Relaxed structures from a DFT study of these cases:
- tricarbonyl(trimethylenemethane)ruthenium adsorbed on dried amorphous SiO2, with strained, exposed Si and 1.4 free OH per nm²
- the reaction O-H* + Ru(tmm)(CO)3 → O-Ru(CO)3(tmm·H)* (Ru(tmm)(CO)3 = tricarbonyl(trimethylenemethane)ruthenium) on dried amorphous SiO2, with strained, exposed Si and 1.4 free OH per nm²
- the reaction Ru(tmm)(CO)3 → Ru(tmm)(CO)2* + CO (Ru(tmm)(CO)3 = tricarbonyl(trimethylenemethane)ruthenium) on dried amorphous SiO2, with strained, exposed Si and 1.4 free OH per nm²

They can include metastable forms and reference structures, such as a clean host or a free molecule. Learned potentials proposed many of the starting structures, and made any amorphous part.

A slab (C7H14O61RuSi29), relaxed in r2SCAN+rVV10 with the first 34 atoms held:
112
Lattice="12.0481 0 0 -0.1842 12.0409 0 0 0 30" pbc="T T F"
H 6.495 8.504 6
H 1.397 2.37 6.221
H 5.891 4.253 6.189
H 11.44 11.547 6.236
O 0.269 11.59 6.618
O 0.771 2.226 6.933
O 8.161 3.645 7.092
H 10.634 4.226 7.212
Si 6.606 3.958 7.436
Si 6.571 8.685 7.449
Si 0.771 0.764 7.654
O 7.192 10.182 7.744
H 2.94 4.14 7.884
Si 9.444 3.98 8.027
O 5.941 2.668 8.148
O 7.549 7.546 8.092
O 5.076 8.57 8.086
O 2.237 0.405 8.21
O 6.488 5.182 8.481
O 9.145 0.083 8.704
O 11.695 0.874 8.784
O 9.067 5.368 8.81
O 3.884 10.753 8.875
O 9.703 2.679 8.951
Si 7.654 6.183 8.968
Si 7.948 10.878 9
Si 3.326 0.06 9.346
Si 10.2 1.178 9.301
Si 4.285 9.267 9.312
O 8.806 9.659 9.647
O 2.968 8.441 9.835
O 6.863 11.426 10.101
O 5.329 9.28 10.562
O 2.308 11.819 10.685
Si 2.97 4.3 9.356
O 3.044 5.891 9.539
Si 5.338 2.514 9.639
O 4.483 1.146 9.655
O 4.329 3.706 9.995
O 1.739 3.646 10.211
O 7.381 6.416 10.545
Si 2.851 7.049 10.62
O 6.578 2.675 10.668
O 10.482 1.079 10.867
O 1.399 6.818 11.312
Si 9.113 9.533 11.278
O 9.181 3.256 11.514
Si 7.749 2.524 11.748
O 4.09 7.132 11.678
O 10.526 10.172 11.737
Si 7.082 11.635 11.676
O 8.128 0.947 11.803
Si 1.368 3.33 11.77
O 9.011 8 11.786
Si 10.458 2.303 11.914
O 11.811 3.164 11.887
Si 7.732 7.014 12.002
Si 5.048 8.427 11.957
O 7.957 10.344 12.085
Si 2.04 0.305 12.162
O 2.101 1.944 12.23
O 6.454 7.877 12.532
O 0.324 11.923 12.495
O 5.817 11.946 12.65
O 1.769 4.637 12.688
Si 1.202 6.176 12.796
O 4.321 9.401 13.014
Si 11.353 10.769 13.009
O 8.05 5.88 13.116
O 7.307 2.946 13.217
O 10.188 1.601 13.324
O 2.842 11.66 13.26
O 4.553 3.664 13.377
O 11.746 6.114 13.41
O 0.248 9.564 13.543
O 1.946 7.313 13.719
Si 3.627 10.456 14.026
O 10.297 11.339 14.162
Si 6.296 0.086 14.281
Si 9.37 0.526 14.255
O 7.732 11.724 14.308
C 4.145 3.563 14.442
Si 1.213 8.602 14.428
Si 8.228 5.705 14.736
Si 7.597 2.64 14.779
O 2.486 9.58 14.873
O 4.887 11.176 14.857
O 6.313 1.571 15.009
Si 11.352 6.424 14.981
O 9.73 6.271 15.075
O 0.633 2.615 15.19
O 8.872 1.734 15.298
O 7.899 4.176 15.287
H 7.079 7.53 15.336
O 0.084 7.834 15.382
O 7.133 6.593 15.535
C 1.658 2.99 15.556
H 3.867 6.29 15.701
H 11.573 4.479 16.039
O -0.073 5.351 16.024
Ru 3.366 3.52 16.191
C 3.179 5.754 16.344
H 2.148 6.081 16.35
C 3.856 1.773 16.795
H 5.721 5.076 16.751
O 4.151 0.763 17.243
C 5 4.546 17.359
C 3.693 5.102 17.507
H 5.397 3.935 18.16
C 2.749 4.283 18.204
H 1.715 4.603 18.238
H 3.095 3.68 19.034

A slab (C7H14O61RuSi29), relaxed in r2SCAN+rVV10 with the first 34 atoms held:
112
Lattice="12.0481 0 0 -0.1842 12.0409 0 0 0 30" pbc="T T F"
H 6.495 8.504 6
H 1.397 2.37 6.221
H 5.891 4.253 6.189
H 11.44 11.547 6.236
O 0.269 11.59 6.618
O 0.771 2.226 6.933
O 8.161 3.645 7.092
H 10.634 4.226 7.212
Si 6.606 3.958 7.436
Si 6.571 8.685 7.449
Si 0.771 0.764 7.654
O 7.192 10.182 7.744
H 2.94 4.14 7.884
Si 9.444 3.98 8.027
O 5.941 2.668 8.148
O 7.549 7.546 8.092
O 5.076 8.57 8.086
O 2.237 0.405 8.21
O 6.488 5.182 8.481
O 9.145 0.083 8.704
O 11.695 0.874 8.784
O 9.067 5.368 8.81
O 3.884 10.753 8.875
O 9.703 2.679 8.951
Si 7.654 6.183 8.968
Si 7.948 10.878 9
Si 3.326 0.06 9.346
Si 10.2 1.178 9.301
Si 4.285 9.267 9.312
O 8.806 9.659 9.647
O 2.968 8.441 9.835
O 6.863 11.426 10.101
O 5.329 9.28 10.562
O 2.308 11.819 10.685
Si 2.986 4.298 9.353
O 3.086 5.89 9.516
Si 5.342 2.502 9.633
O 4.485 1.14 9.65
O 4.337 3.694 10.009
O 1.746 3.656 10.202
O 6.599 2.627 10.64
O 7.4 6.4 10.555
Si 2.868 7.039 10.601
O 10.461 1.078 10.87
O 1.411 6.785 11.267
Si 9.11 9.524 11.277
O 9.168 3.244 11.542
O 4.096 7.122 11.669
O 10.528 10.165 11.716
Si 7.067 11.619 11.683
Si 7.734 2.514 11.758
Si 1.376 3.326 11.758
O 9.015 7.994 11.786
O 8.118 0.933 11.881
Si 10.46 2.303 11.918
O 11.816 3.162 11.876
Si 7.741 7.005 12.02
Si 5.05 8.42 11.956
O 7.954 10.336 12.084
Si 2.027 0.295 12.159
O 2.103 1.936 12.21
O 6.45 7.861 12.521
O 0.307 11.924 12.489
O 5.784 11.922 12.637
O 1.791 4.625 12.684
Si 1.208 6.167 12.758
O 4.311 9.386 13.012
Si 11.333 10.766 12.999
O 7.202 2.98 13.183
O 8.069 5.891 13.154
O 2.82 11.633 13.248
O 10.223 1.606 13.337
O 11.741 6.11 13.333
O 0.223 9.57 13.558
O 1.937 7.314 13.678
Si 3.601 10.434 14.023
O 10.233 11.334 14.114
Si 9.309 0.527 14.2
Si 6.248 0.076 14.274
O 7.679 11.715 14.315
Si 1.19 8.583 14.415
Si 7.513 2.653 14.745
H 0.139 2.056 14.843
Si 8.283 5.691 14.772
H 1.806 2.836 14.897
Si 11.43 6.333 14.941
O 2.466 9.556 14.87
O 4.845 11.171 14.863
O 6.234 1.579 14.977
O 9.833 6.076 15.114
O 8.803 1.753 15.219
C 1.116 2.11 15.312
O 7.797 4.178 15.276
O 0.075 7.788 15.353
O 7.415 6.769 15.607
H 6.48 6.608 15.736
O 0.21 5.279 15.847
C 1.657 0.919 15.899
H -0.022 4.345 15.871
H 3.621 1.797 16.187
H 11.577 12.023 16.155
C 0.71 0.079 16.563
C 2.899 1.093 16.582
H 3.306 0.262 17.145
H 0.891 11.27 17.127
Ru 1.113 2.051 17.555
C 11.349 2.6 17.846
C 1.961 3.74 17.881
O 10.262 2.923 17.995
O 2.527 4.715 18.062
C 1.404 1.353 19.312
O 1.591 0.897 20.343

A slab (C7H14O61RuSi29), relaxed in r2SCAN+rVV10 with the first 34 atoms held:
112
Lattice="12.0481 0 0 -0.1842 12.0409 0 0 0 30" pbc="T T F"
H 6.495 8.504 6
H 1.397 2.37 6.221
H 5.891 4.253 6.189
H 11.44 11.547 6.236
O 0.269 11.59 6.618
O 0.771 2.226 6.933
O 8.161 3.645 7.092
H 10.634 4.226 7.212
Si 6.606 3.958 7.436
Si 6.571 8.685 7.449
Si 0.771 0.764 7.654
O 7.192 10.182 7.744
H 2.94 4.14 7.884
Si 9.444 3.98 8.027
O 5.941 2.668 8.148
O 7.549 7.546 8.092
O 5.076 8.57 8.086
O 2.237 0.405 8.21
O 6.488 5.182 8.481
O 9.145 0.083 8.704
O 11.695 0.874 8.784
O 9.067 5.368 8.81
O 3.884 10.753 8.875
O 9.703 2.679 8.951
Si 7.654 6.183 8.968
Si 7.948 10.878 9
Si 3.326 0.06 9.346
Si 10.2 1.178 9.301
Si 4.285 9.267 9.312
O 8.806 9.659 9.647
O 2.968 8.441 9.835
O 6.863 11.426 10.101
O 5.329 9.28 10.562
O 2.308 11.819 10.685
Si 2.982 4.294 9.357
O 3.068 5.887 9.523
Si 5.343 2.505 9.635
O 4.484 1.143 9.652
O 4.34 3.7 10.006
O 1.752 3.641 10.213
O 6.598 2.637 10.646
O 7.39 6.404 10.551
Si 2.863 7.041 10.607
O 10.463 1.077 10.869
O 1.41 6.795 11.285
Si 9.111 9.523 11.274
O 9.173 3.243 11.549
O 4.1 7.121 11.665
O 10.531 10.158 11.714
Si 7.072 11.622 11.682
Si 7.737 2.515 11.762
Si 1.377 3.322 11.771
O 9.015 7.993 11.784
O 8.12 0.935 11.869
Si 10.462 2.296 11.924
O 11.817 3.156 11.882
Si 7.738 7.006 12.011
Si 5.052 8.419 11.955
O 7.959 10.337 12.084
Si 2.032 0.293 12.162
O 2.099 1.933 12.235
O 6.458 7.874 12.524
O 0.311 11.913 12.478
O 5.795 11.924 12.645
O 1.788 4.625 12.688
Si 1.211 6.165 12.772
O 4.315 9.382 13.015
Si 11.339 10.759 12.994
O 8.064 5.891 13.14
O 7.214 2.971 13.194
O 2.831 11.629 13.245
O 10.228 1.589 13.338
O 11.749 6.113 13.363
O 0.236 9.565 13.548
O 1.948 7.307 13.694
Si 3.612 10.435 14.023
O 10.251 11.318 14.124
Si 9.332 0.517 14.221
Si 6.263 0.078 14.28
O 7.695 11.707 14.321
Si 1.2 8.581 14.414
Si 7.536 2.648 14.755
Si 8.241 5.694 14.762
O 2.47 9.562 14.873
O 4.862 11.163 14.864
H 0.395 1.445 14.963
O 6.257 1.573 14.992
Si 11.385 6.364 14.951
O 9.771 6.189 15.105
O 8.821 1.741 15.236
O 7.849 4.17 15.277
O 0.078 7.8 15.355
H 7.251 7.567 15.484
H 0.651 11.773 15.474
C 0.981 0.797 15.606
O 7.197 6.615 15.584
H 1.764 3.351 15.773
O 0.043 5.235 15.871
C 2.254 1.253 16.076
C 2.323 2.646 16.377
H 11.512 4.651 16.369
H 3.216 3.03 16.856
H 2.583 11.358 16.916
C 2.886 0.388 17.023
H 3.795 0.722 17.507
O 10.664 3.273 17.605
Ru 1.026 1.415 17.748
C 11.555 2.55 17.699
C -0.022 11.896 18.452
O 11.521 10.943 18.832
C 1.753 2.063 19.401
O 2.222 2.452 20.368

A slab (C7H14O61RuSi29), relaxed in r2SCAN+rVV10 with the first 34 atoms held:
112
Lattice="12.0481 0 0 -0.1842 12.0409 0 0 0 30" pbc="T T F"
H 6.495 8.504 6
H 1.397 2.37 6.221
H 5.891 4.253 6.189
H 11.44 11.547 6.236
O 0.269 11.59 6.618
O 0.771 2.226 6.933
O 8.161 3.645 7.092
H 10.634 4.226 7.212
Si 6.606 3.958 7.436
Si 6.571 8.685 7.449
Si 0.771 0.764 7.654
O 7.192 10.182 7.744
H 2.94 4.14 7.884
Si 9.444 3.98 8.027
O 5.941 2.668 8.148
O 7.549 7.546 8.092
O 5.076 8.57 8.086
O 2.237 0.405 8.21
O 6.488 5.182 8.481
O 9.145 0.083 8.704
O 11.695 0.874 8.784
O 9.067 5.368 8.81
O 3.884 10.753 8.875
O 9.703 2.679 8.951
Si 7.654 6.183 8.968
Si 7.948 10.878 9
Si 3.326 0.06 9.346
Si 10.2 1.178 9.301
Si 4.285 9.267 9.312
O 8.806 9.659 9.647
O 2.968 8.441 9.835
O 6.863 11.426 10.101
O 5.329 9.28 10.562
O 2.308 11.819 10.685
Si 2.981 4.296 9.356
O 3.071 5.888 9.525
Si 5.341 2.504 9.635
O 4.484 1.142 9.651
O 4.336 3.697 10.006
O 1.746 3.65 10.209
O 6.596 2.636 10.645
O 7.394 6.404 10.552
Si 2.865 7.042 10.608
O 10.462 1.076 10.869
O 1.412 6.798 11.287
Si 9.113 9.526 11.275
O 9.17 3.243 11.546
O 4.1 7.123 11.668
O 10.53 10.165 11.721
Si 7.069 11.621 11.682
Si 7.734 2.516 11.761
Si 1.373 3.323 11.766
O 9.018 7.995 11.784
O 8.117 0.936 11.871
Si 10.459 2.297 11.922
O 11.814 3.156 11.879
Si 7.742 7.005 12.013
Si 5.054 8.42 11.956
O 7.957 10.338 12.084
Si 2.033 0.294 12.163
O 2.102 1.935 12.219
O 6.461 7.873 12.524
O 0.315 11.914 12.494
O 5.791 11.924 12.642
O 1.784 4.625 12.688
Si 1.207 6.166 12.771
O 4.318 9.386 13.014
Si 11.34 10.759 13.004
O 8.071 5.893 13.142
O 7.21 2.974 13.192
O 2.834 11.633 13.246
O 10.221 1.586 13.332
O 11.743 6.119 13.357
O 0.227 9.555 13.554
O 1.943 7.301 13.703
Si 3.612 10.436 14.024
O 10.246 11.321 14.13
Si 9.32 0.516 14.212
Si 6.259 0.077 14.277
O 7.689 11.702 14.319
Si 1.202 8.585 14.42
Si 7.534 2.65 14.753
Si 8.26 5.689 14.765
O 2.477 9.556 14.869
O 4.861 11.163 14.865
O 6.251 1.575 14.986
H 0.113 1.787 14.971
H 1.772 2.573 14.989
Si 11.402 6.358 14.954
O 9.795 6.169 15.098
O 8.814 1.737 15.229
O 7.846 4.17 15.275
C 1.106 1.826 15.403
O 0.093 7.797 15.378
H 7.302 7.574 15.498
O 7.229 6.622 15.591
O 0.018 5.198 15.869
C 1.672 0.647 15.983
H 3.623 1.563 16.257
H 11.613 11.715 16.266
H 0.794 5.42 16.388
C 2.916 0.849 16.661
C 0.564 11.833 16.664
H 3.342 0.027 17.224
H 0.953 10.994 17.228
Ru 1.122 1.782 17.635
C 1.824 3.532 17.837
C 11.339 2.298 17.893
O 2.232 4.606 17.864
O 10.245 2.603 18.015
C 1.444 1.146 19.416
O 1.659 0.735 20.46

A slab (C7H14O61RuSi29), relaxed in r2SCAN+rVV10 with the first 34 atoms held:
112
Lattice="12.0481 0 0 -0.1842 12.0409 0 0 0 30" pbc="T T F"
H 6.495 8.504 6
H 1.397 2.37 6.221
H 5.891 4.253 6.189
H 11.44 11.547 6.236
O 0.269 11.59 6.618
O 0.771 2.226 6.933
O 8.161 3.645 7.092
H 10.634 4.226 7.212
Si 6.606 3.958 7.436
Si 6.571 8.685 7.449
Si 0.771 0.764 7.654
O 7.192 10.182 7.744
H 2.94 4.14 7.884
Si 9.444 3.98 8.027
O 5.941 2.668 8.148
O 7.549 7.546 8.092
O 5.076 8.57 8.086
O 2.237 0.405 8.21
O 6.488 5.182 8.481
O 9.145 0.083 8.704
O 11.695 0.874 8.784
O 9.067 5.368 8.81
O 3.884 10.753 8.875
O 9.703 2.679 8.951
Si 7.654 6.183 8.968
Si 7.948 10.878 9
Si 3.326 0.06 9.346
Si 10.2 1.178 9.301
Si 4.285 9.267 9.312
O 8.806 9.659 9.647
O 2.968 8.441 9.835
O 6.863 11.426 10.101
O 5.329 9.28 10.562
O 2.308 11.819 10.685
Si 2.986 4.297 9.355
O 3.085 5.889 9.519
Si 5.343 2.501 9.634
O 4.485 1.14 9.65
O 4.34 3.695 10.008
O 1.748 3.653 10.205
O 6.601 2.622 10.641
O 7.396 6.402 10.553
Si 2.868 7.04 10.604
O 10.457 1.074 10.87
O 1.413 6.786 11.273
Si 9.113 9.525 11.274
O 9.169 3.24 11.546
O 4.101 7.122 11.668
O 10.532 10.166 11.71
Si 7.066 11.618 11.684
Si 7.733 2.514 11.763
Si 1.376 3.325 11.761
O 9.018 7.996 11.784
O 8.116 0.932 11.892
Si 10.461 2.297 11.92
O 11.816 3.156 11.875
Si 7.743 7.007 12.015
Si 5.052 8.421 11.957
O 7.958 10.337 12.084
Si 2.029 0.296 12.16
O 2.105 1.935 12.213
O 6.46 7.873 12.523
O 0.308 11.924 12.491
O 5.784 11.918 12.64
O 1.787 4.624 12.686
Si 1.207 6.166 12.763
O 4.314 9.386 13.015
Si 11.336 10.764 12.996
O 8.077 5.899 13.148
O 7.2 2.985 13.185
O 2.824 11.631 13.246
O 10.228 1.595 13.336
O 11.739 6.108 13.341
O 0.225 9.567 13.552
O 1.935 7.313 13.683
Si 3.601 10.432 14.024
O 10.229 11.322 14.111
Si 9.307 0.519 14.197
Si 6.247 0.076 14.276
O 7.676 11.7 14.323
Si 1.191 8.583 14.416
Si 7.518 2.653 14.747
H 0.106 2.104 14.846
Si 8.264 5.686 14.769
H 1.726 2.976 14.944
Si 11.417 6.343 14.944
O 2.465 9.558 14.87
O 4.847 11.167 14.866
O 6.239 1.577 14.976
O 9.811 6.121 15.11
O 8.804 1.743 15.214
C 1.076 2.198 15.326
O 7.834 4.17 15.276
O 0.068 7.796 15.353
H 7.337 7.581 15.522
O 7.251 6.63 15.602
C 1.678 1.02 15.877
H 11.98 4.358 15.909
O 0.173 5.289 15.867
H 11.653 12.006 16.076
H 3.58 2.005 16.22
C 0.776 0.102 16.499
C 2.902 1.241 16.579
H 1 11.295 17.034
H 3.355 0.416 17.114
Ru 1.055 2.055 17.569
C 11.263 2.491 17.873
O 10.158 2.741 18.033
C 1.798 3.772 17.999
O 2.295 4.767 18.256
C 1.373 1.297 19.294
O 1.581 0.805 20.304

A slab (C7H14O61RuSi29), relaxed in r2SCAN+rVV10 with the first 34 atoms held:
112
Lattice="12.0481 0 0 -0.1842 12.0409 0 0 0 30" pbc="T T F"
H 6.495 8.504 6
H 1.397 2.37 6.221
H 5.891 4.253 6.189
H 11.44 11.547 6.236
O 0.269 11.59 6.618
O 0.771 2.226 6.933
O 8.161 3.645 7.092
H 10.634 4.226 7.212
Si 6.606 3.958 7.436
Si 6.571 8.685 7.449
Si 0.771 0.764 7.654
O 7.192 10.182 7.744
H 2.94 4.14 7.884
Si 9.444 3.98 8.027
O 5.941 2.668 8.148
O 7.549 7.546 8.092
O 5.076 8.57 8.086
O 2.237 0.405 8.21
O 6.488 5.182 8.481
O 9.145 0.083 8.704
O 11.695 0.874 8.784
O 9.067 5.368 8.81
O 3.884 10.753 8.875
O 9.703 2.679 8.951
Si 7.654 6.183 8.968
Si 7.948 10.878 9
Si 3.326 0.06 9.346
Si 10.2 1.178 9.301
Si 4.285 9.267 9.312
O 8.806 9.659 9.647
O 2.968 8.441 9.835
O 6.863 11.426 10.101
O 5.329 9.28 10.562
O 2.308 11.819 10.685
Si 2.981 4.294 9.356
O 3.072 5.886 9.523
Si 5.342 2.505 9.634
O 4.484 1.142 9.652
O 4.337 3.698 10.006
O 1.749 3.64 10.208
O 7.388 6.407 10.55
O 6.597 2.638 10.643
Si 2.864 7.041 10.606
O 10.459 1.072 10.869
O 1.407 6.796 11.275
Si 9.115 9.525 11.275
O 9.17 3.242 11.549
O 4.099 7.122 11.667
O 10.53 10.164 11.723
Si 7.074 11.62 11.681
Si 7.733 2.517 11.76
Si 1.369 3.319 11.765
O 9.014 7.994 11.784
O 8.114 0.938 11.87
Si 10.457 2.292 11.924
O 11.811 3.152 11.873
Si 7.735 7.009 12.009
Si 5.049 8.422 11.956
O 7.961 10.338 12.084
Si 2.033 0.292 12.166
O 2.096 1.933 12.234
O 6.456 7.878 12.526
O 0.317 11.91 12.497
O 5.796 11.913 12.643
O 1.771 4.626 12.682
Si 1.195 6.167 12.76
O 4.31 9.389 13.01
Si 11.34 10.756 13.009
O 8.055 5.892 13.136
O 7.205 2.977 13.189
O 10.223 1.587 13.338
O 11.724 6.127 13.332
O 2.829 11.64 13.262
O 0.224 9.549 13.555
O 1.937 7.295 13.691
Si 3.607 10.431 14.031
O 10.259 11.322 14.141
Si 9.336 0.517 14.229
Si 6.269 0.06 14.275
O 7.701 11.699 14.323
Si 1.197 8.572 14.418
Si 7.531 2.648 14.748
Si 8.233 5.691 14.757
Si 11.381 6.356 14.93
O 2.467 9.549 14.862
O 4.864 11.158 14.863
O 6.257 1.561 14.977
H 3.957 2.526 15.121
H 2.567 3.736 15.081
O 9.771 6.166 15.094
O 8.813 1.743 15.234
O 7.841 4.168 15.276
H 7.212 7.561 15.447
O 0.079 7.777 15.36
O 7.196 6.613 15.585
C 3.341 3.239 15.653
O 0.065 5.236 15.843
H 11.648 4.412 16.016
C 3.891 3.92 16.784
O 11.741 2.477 16.853
H 2.171 5.234 16.977
H 5.417 2.411 17.121
C 0.792 2.471 17.195
O 2.942 11.555 17.244
C 2.938 0.632 17.397
C 2.962 4.725 17.513
C 4.781 3.147 17.595
Ru 2.633 2.504 17.651
H 3.284 5.17 18.446
H 5.139 3.573 18.524
C 2.447 2.454 19.558
O 2.357 2.465 20.698

A slab (C7H14O61RuSi29), relaxed in r2SCAN+rVV10 with the first 34 atoms held:
112
Lattice="12.0481 0 0 -0.1842 12.0409 0 0 0 30" pbc="T T F"
H 6.495 8.504 6
H 1.397 2.37 6.221
H 5.891 4.253 6.189
H 11.44 11.547 6.236
O 0.269 11.59 6.618
O 0.771 2.226 6.933
O 8.161 3.645 7.092
H 10.634 4.226 7.212
Si 6.606 3.958 7.436
Si 6.571 8.685 7.449
Si 0.771 0.764 7.654
O 7.192 10.182 7.744
H 2.94 4.14 7.884
Si 9.444 3.98 8.027
O 5.941 2.668 8.148
O 7.549 7.546 8.092
O 5.076 8.57 8.086
O 2.237 0.405 8.21
O 6.488 5.182 8.481
O 9.145 0.083 8.704
O 11.695 0.874 8.784
O 9.067 5.368 8.81
O 3.884 10.753 8.875
O 9.703 2.679 8.951
Si 7.654 6.183 8.968
Si 7.948 10.878 9.001
Si 3.326 0.06 9.347
Si 10.2 1.178 9.301
Si 4.285 9.267 9.312
O 8.806 9.659 9.647
O 2.968 8.441 9.835
O 6.863 11.426 10.101
O 5.329 9.28 10.562
O 2.308 11.819 10.685
Si 2.977 4.295 9.354
O 3.076 5.887 9.521
Si 5.339 2.506 9.635
O 4.486 1.14 9.653
O 4.331 3.695 10.006
O 1.741 3.642 10.202
O 7.392 6.404 10.552
Si 2.866 7.04 10.604
O 6.589 2.647 10.651
O 10.463 1.075 10.869
O 1.411 6.797 11.27
Si 9.11 9.527 11.277
O 9.169 3.247 11.537
O 4.101 7.123 11.666
O 10.524 10.17 11.728
Si 7.068 11.624 11.681
Si 7.734 2.519 11.758
Si 1.37 3.326 11.762
O 9.014 7.997 11.784
O 8.113 0.939 11.857
Si 10.454 2.299 11.918
O 11.811 3.154 11.882
Si 7.741 7.005 12.013
Si 5.053 8.42 11.956
O 7.954 10.34 12.086
Si 2.029 0.295 12.161
O 2.096 1.935 12.225
O 6.459 7.872 12.526
O 0.311 11.918 12.5
O 5.791 11.928 12.645
O 1.787 4.63 12.672
Si 1.199 6.17 12.758
O 4.318 9.391 13.012
Si 11.34 10.757 13.01
O 8.069 5.891 13.142
O 7.228 2.969 13.198
O 10.198 1.594 13.331
O 11.728 6.136 13.311
O 2.821 11.64 13.259
O 0.227 9.56 13.562
O 1.944 7.306 13.682
Si 3.604 10.432 14.024
O 10.26 11.33 14.146
Si 9.328 0.515 14.224
Si 6.257 0.082 14.278
O 7.691 11.71 14.319
Si 1.191 8.567 14.422
Si 7.547 2.649 14.758
Si 8.272 5.694 14.763
H 11.933 2.676 14.895
H 1.596 3.157 14.917
Si 11.428 6.296 14.934
O 2.467 9.556 14.869
O 4.85 11.175 14.865
O 6.263 1.577 14.994
O 9.794 6.189 15.101
H 1.142 1.474 15.227
O 8.826 1.732 15.257
O 7.871 4.165 15.283
C 0.846 2.519 15.38
O 0.083 7.776 15.365
H 7.267 7.557 15.478
O 7.221 6.606 15.593
O 0.093 5.125 15.72
H 10.709 2.356 16.923
C 0.773 2.724 16.858
H 2.763 3.51 16.951
C 11.582 2.587 17.522
C 1.888 3.257 17.538
Ru 0.179 4.76 17.76
C 1.23 6.363 17.932
C 10.473 5.493 18.036
O 1.881 7.288 18.057
O 9.431 5.874 18.296
H 11.544 2.249 18.551
H 2.088 2.988 18.568
C 0.309 4.416 19.589
O 0.387 4.219 20.715

A slab (H8O58Si29), relaxed in r2SCAN+rVV10 with the first 34 atoms held:
95
Lattice="12.0481 0 0 -0.1842 12.0409 0 0 0 30" pbc="T T F"
H 6.495 8.504 6
H 1.397 2.37 6.221
H 5.891 4.253 6.189
H 11.44 11.547 6.235
O 0.269 11.591 6.618
O 0.771 2.226 6.933
O 8.161 3.645 7.092
H 10.633 4.226 7.212
Si 6.606 3.958 7.436
Si 6.571 8.685 7.449
Si 0.771 0.764 7.654
O 7.192 10.182 7.744
H 2.94 4.14 7.884
Si 9.444 3.98 8.027
O 5.941 2.668 8.148
O 7.549 7.546 8.092
O 5.076 8.57 8.086
O 2.237 0.405 8.21
O 6.488 5.182 8.481
O 9.145 0.083 8.704
O 11.695 0.874 8.784
O 9.067 5.368 8.81
O 3.884 10.753 8.875
O 9.703 2.679 8.951
Si 7.654 6.183 8.968
Si 7.948 10.878 9.001
Si 3.326 0.06 9.346
Si 10.2 1.178 9.301
Si 4.285 9.267 9.312
O 8.806 9.659 9.647
O 2.968 8.441 9.835
O 6.863 11.426 10.101
O 5.329 9.28 10.562
O 2.308 11.819 10.685
Si 2.986 4.294 9.356
O 3.075 5.886 9.521
Si 5.343 2.502 9.634
O 4.483 1.142 9.651
O 4.343 3.699 10.007
O 1.755 3.638 10.206
O 6.603 2.621 10.638
O 7.389 6.404 10.551
Si 2.864 7.04 10.604
O 10.455 1.071 10.87
O 1.409 6.793 11.275
Si 9.113 9.524 11.274
O 9.17 3.238 11.548
O 4.099 7.121 11.665
O 10.531 10.16 11.717
Si 7.068 11.617 11.684
Si 7.733 2.514 11.762
Si 1.374 3.32 11.763
O 9.015 7.993 11.782
O 8.114 0.933 11.894
Si 10.461 2.293 11.922
O 11.813 3.156 11.866
Si 7.737 7.008 12.011
Si 5.049 8.42 11.955
O 7.958 10.336 12.084
Si 2.028 0.291 12.162
O 2.092 1.931 12.231
O 6.457 7.875 12.525
O 0.31 11.91 12.493
O 5.786 11.912 12.642
O 1.782 4.624 12.678
Si 1.204 6.163 12.762
O 4.31 9.385 13.012
Si 11.333 10.756 13.004
O 8.066 5.895 13.141
O 7.198 2.991 13.182
O 10.233 1.592 13.339
O 11.737 6.11 13.344
O 2.82 11.633 13.255
O 0.217 9.556 13.564
O 1.937 7.306 13.684
Si 3.603 10.43 14.025
O 10.239 11.322 14.124
Si 9.318 0.52 14.207
Si 6.252 0.072 14.277
O 7.684 11.701 14.326
Si 1.193 8.574 14.419
Si 7.514 2.654 14.742
Si 8.247 5.689 14.761
Si 11.401 6.344 14.943
O 2.464 9.554 14.869
O 4.849 11.164 14.865
O 6.242 1.575 14.971
O 9.792 6.136 15.102
O 8.803 1.75 15.216
O 7.831 4.171 15.276
O 0.08 7.777 15.362
H 7.267 7.578 15.456
O 7.228 6.63 15.591
O 0.107 5.249 15.871
H 11.744 4.388 15.97
